Relaxed surfaces of ScNiC2 (Amm2)

Miller indices refer to the conventional cell with roughly a = 3.2 Å, b = 4.4 Å, c = 5.8 Å. A slab's termination, or an adsorbate's site, needn't be the most stable one. Unless it was free, the lattice is the bulk crystal's, which may come from another functional.

A (100) slab (20 C, 10 Ni and 10 Sc atoms), relaxed in PBEsol:
40
Lattice="3.6434 0 0 -1.7417 7.0342 0 0 0 31.0401" pbc="T T F"
Sc 0.006 0.071 7.756
C 0.097 6.516 8.905
Ni -0.896 4.881 9.022
C -0.005 1.946 9.061
C 0.959 5.43 9.064
Ni 1.78 1.37 9.182
C 2.824 3.006 9.185
Sc 0.989 3.576 10.585
Sc 1.89 6.963 10.735
Ni 1.792 1.363 12.178
C 2.817 3.013 12.246
C 0.004 1.931 12.292
C 0.941 5.439 12.31
C 0.112 6.527 12.346
Ni -0.912 4.879 12.409
Sc -0.004 0.076 13.92
Sc 0.957 3.438 13.891
Ni -0.905 4.885 15.393
C 0 1.931 15.531
C 0.951 5.449 15.509
C 0.119 6.534 15.469
Ni 1.788 1.368 15.647
C 2.811 3.017 15.571
Sc 0.946 3.593 17.12
Sc 1.908 6.955 17.15
Ni 1.781 1.362 18.631
C -0.009 1.922 18.73
C 2.805 3.01 18.694
C 0.955 5.448 18.748
C 0.125 6.53 18.794
Ni -0.901 4.88 18.862
Sc 0.939 3.446 20.305
Sc 0.038 0.059 20.455
Ni -0.913 4.887 21.858
C 0.132 6.523 21.855
Ni 1.796 1.364 22.018
C 0.008 1.913 21.976
C 0.946 5.463 21.979
C 2.79 2.999 22.135
Sc 0.956 3.588 23.284

A (100) slab (10 C, 5 Ni and 5 Sc atoms), relaxed in PBEsol with the first 8 atoms held:
20
Lattice="3.6434 0 0 -0.9508 3.5171 0 0 0 29.4261" pbc="T T F"
Sc 3.641 0.002 12.292
Ni 1.853 1.371 13.906
C 0 1.927 13.906
C 0.833 3.014 13.906
Sc 3.641 0.002 15.52
Ni 1.853 1.371 17.134
C 0 1.927 17.134
C 0.833 3.014 17.134
Ni 1.931 1.311 7.603
C 0.088 1.888 7.568
C 0.892 2.94 7.568
Sc -0.919 3.493 8.94
Ni 1.881 1.35 10.701
C 0.023 1.92 10.758
C 0.846 2.994 10.758
Sc -0.946 3.514 18.721
Ni 1.801 1.41 20.341
C -0.045 1.934 20.498
C 0.814 3.055 20.498
Sc 3.598 0.034 21.806

A (111) slab (14 C, 7 Ni and 7 Sc atoms), relaxed in PBEsol with the first 12 atoms held:
28
Lattice="3.6434 0 0 0.9508 4.7739 0 0 0 30.2803" pbc="T T F"
C 1.86 0.721 12.206
C 3.643 4.694 12.942
Sc 3.645 2.184 13.054
Ni 1.791 4.284 13.318
C 1.86 2.904 14.585
C 2.692 2.102 15.32
Sc 3.645 4.367 15.433
Ni 0.84 1.693 15.696
C 0.909 0.312 16.963
C 2.692 4.285 17.698
Sc 2.695 1.775 17.811
Ni 0.84 3.876 18.074
C 2.772 1.28 7.704
C 3.613 0.355 8.154
Sc 0.997 2.539 8.312
Ni 2.699 4.69 8.588
C 2.811 3.302 9.829
C 3.651 2.541 10.593
Sc 3.629 0.004 10.662
Ni 1.788 2.107 10.955
C 0.907 2.484 19.321
C 1.737 1.693 20.074
Sc 2.66 3.963 20.179
Ni 3.532 1.317 20.502
C 4.543 4.74 21.839
Sc 1.736 1.351 22.488
C 1.675 3.771 22.451
Ni 3.463 3.34 22.606

A (102) slab (14 C, 7 Ni and 7 Sc atoms), relaxed in PBEsol with the first 12 atoms held:
28
Lattice="4.4294 0 0 -2.2147 4.3347 0 0 0 28.6336" pbc="T T F"
Ni 2.215 0.776 11.759
Sc 0 2.406 12.359
C 0.685 0.053 12.566
C 3.745 0.053 12.566
Ni 2.215 3.18 13.913
Sc 2.215 0.475 14.514
C -0.685 2.457 14.72
C 0.685 2.457 14.72
Ni 0 1.249 16.068
Sc 2.215 2.879 16.668
C 1.53 0.526 16.875
C 2.899 0.526 16.875
Ni 0 0.312 7.883
C -0.658 3.806 8.019
C 0.658 3.806 8.019
Sc 2.215 1.836 8.103
Ni 0 2.514 9.434
Sc 2.215 4.254 10.278
C 1.524 1.964 10.398
C 2.905 1.964 10.398
Ni 0 3.644 18.211
Sc 0 0.946 18.798
C 1.525 2.957 19.085
C 2.905 2.957 19.085
Ni 2.215 1.75 20.437
Sc 0 3.453 20.851
C 0.65 1.021 21.126
C 3.779 1.021 21.126

A (211) slab (14 C, 7 Ni and 7 Sc atoms), relaxed in PBEsol with the first 10 atoms held:
28
Lattice="3.6434 0 0 -1.7417 7.7395 0 0 0 24.958" pbc="T T F"
C 0 2.424 10.837
Ni 1.791 1.919 11.069
Sc 0.953 4.544 11.64
C 1.86 0.216 11.851
C 0.951 6.967 12.304
Ni -0.902 6.462 12.536
Sc 0.002 1.348 13.107
C -0.833 4.759 13.318
C 0 3.771 13.771
Ni 1.791 3.265 14.003
C 2.763 2.173 7.76
C -0.041 1.184 7.995
Ni 1.746 0.609 8.248
Sc 0.978 3.174 8.667
C 0.097 6.6 8.955
C 0.908 5.603 9.32
Ni -0.941 5.11 9.635
Sc 1.911 7.696 10.031
C 2.819 3.422 10.426
Sc 0.918 5.868 14.54
C 1.868 1.561 14.776
C 2.71 0.604 15.319
Ni 0.857 0.072 15.473
Sc -0.01 2.745 16.007
C -0.853 6.161 16.458
Ni 1.726 4.558 16.675
C -0.073 5.006 16.699
Sc 0.958 7.078 17.291
